Relaxed crystal structures

MnCr2Se2S2 (F-43m), relaxed in r2SCAN:
{"group": "F-43m", "cell": {"a": 10.378}, "sites": [["Mn", "4a", 0, 0, 0], ["Mn", "4c", 0.25, 0.25, 0.25], ["Cr", "16e", 0.6203, 0.6203, 0.6203], ["Se", "16e", 0.8642, 0.8642, 0.8642], ["S", "16e", 0.3864, 0.3864, 0.3864]]}

Mn2CrI4Br2 (C2/m), relaxed in r2SCAN:
{"group": "C2/m", "cell": {"a": 7.161, "b": 3.989, "c": 20.758, "beta": 92.2}, "sites": [["Mn", "4i", 0.3479, 0, 0.6745], ["Cr", "2a", 0, 0, 0], ["I", "4i", 0.328, 0, 0.4073], ["I", "4i", 0.3638, 0, 0.9191], ["Br", "4i", 0.0189, 0, 0.743]]}

Mn2Cr3O12 (P21/c), relaxed in r2SCAN:
{"group": "P2_1/c", "cell": {"a": 8.766, "b": 8.938, "c": 14.612, "beta": 125.49}, "sites": [["Mn", "4e", 0.1255, 0.0327, 0.3793], ["Mn", "4e", 0.3751, 0.0268, 0.1188], ["Cr", "4e", 0.0184, 0.617, 0.6394], ["Cr", "4e", 0.263, 0.1226, 0.6492], ["Cr", "4e", 0.4407, 0.7473, 0.9882], ["O", "4e", 0.0107, 0.7125, 0.1812], ["O", "4e", 0.1043, 0.0024, 0.2447], ["O", "4e", 0.1302, 0.0797, 0.6881], ["O", "4e", 0.1537, 0.0735, 0.5168], ["O", "4e", 0.1513, 0.6134, 0.5968], ["O", "4e", 0.1981, 0.0684, 0.9629], ["O", "4e", 0.2418, 0.6525, 0.9329], ["O", "4e", 0.2975, 0.1935, 0.161], ["O", "4e", 0.3833, 0.134, 0.4502], ["O", "4e", 0.4639, 0.0292, 0.7267], ["O", "4e", 0.4346, 0.6635, 0.3893], ["O", "4e", 0.4661, 0.6364, 0.5853]]}

Li2MnCrO4 (C2/c), relaxed in r2SCAN:
{"group": "C2/c", "cell": {"a": 8.044, "b": 8.14, "c": 5.853, "beta": 132.17}, "sites": [["Li", "4a", 0, 0, 0], ["Li", "4c", 0.25, 0.25, 0], ["Mn", "4d", 0.25, 0.25, 0.5], ["Cr", "4b", 0, 0.5, 0], ["O", "8f", 0.02, 0.2565, 0.514], ["O", "8f", 0.2293, 0.4894, 0.4638]]}

Li2MnCrO4 (C2/m), relaxed in r2SCAN:
{"group": "C2/m", "cell": {"a": 9.717, "b": 2.844, "c": 5.21, "beta": 96.4}, "sites": [["Mn", "2a", 0, 0, 0], ["Cr", "2d", 0, 0.5, 0.5], ["Li", "4i", 0.2476, 0, 0.7226], ["O", "4i", 0.12, 0, 0.3827], ["O", "4i", 0.3944, 0, 0.1418]]}

LaMn3Cr4O12 (Im-3), relaxed in r2SCAN:
{"group": "Im-3", "cell": {"a": 7.389}, "sites": [["La", "2a", 0, 0, 0], ["Mn", "6b", 0, 0.5, 0.5], ["Cr", "8c", 0.25, 0.25, 0.25], ["O", "24g", 0, 0.1772, 0.3104]]}

Mn2CrI4Br2 (C2/m), relaxed in r2SCAN:
{"group": "C2/m", "cell": {"a": 21.476, "b": 3.986, "c": 7.058, "beta": 89.29}, "sites": [["Cr", "2a", 0, 0, 0], ["Mn", "4i", 0.3275, 0, -0.027], ["I", "4i", 0.1184, 0, 0.2625], ["I", "4i", 0.4444, 0, 0.2175], ["Br", "4i", 0.7833, 0, 0.1999]]}
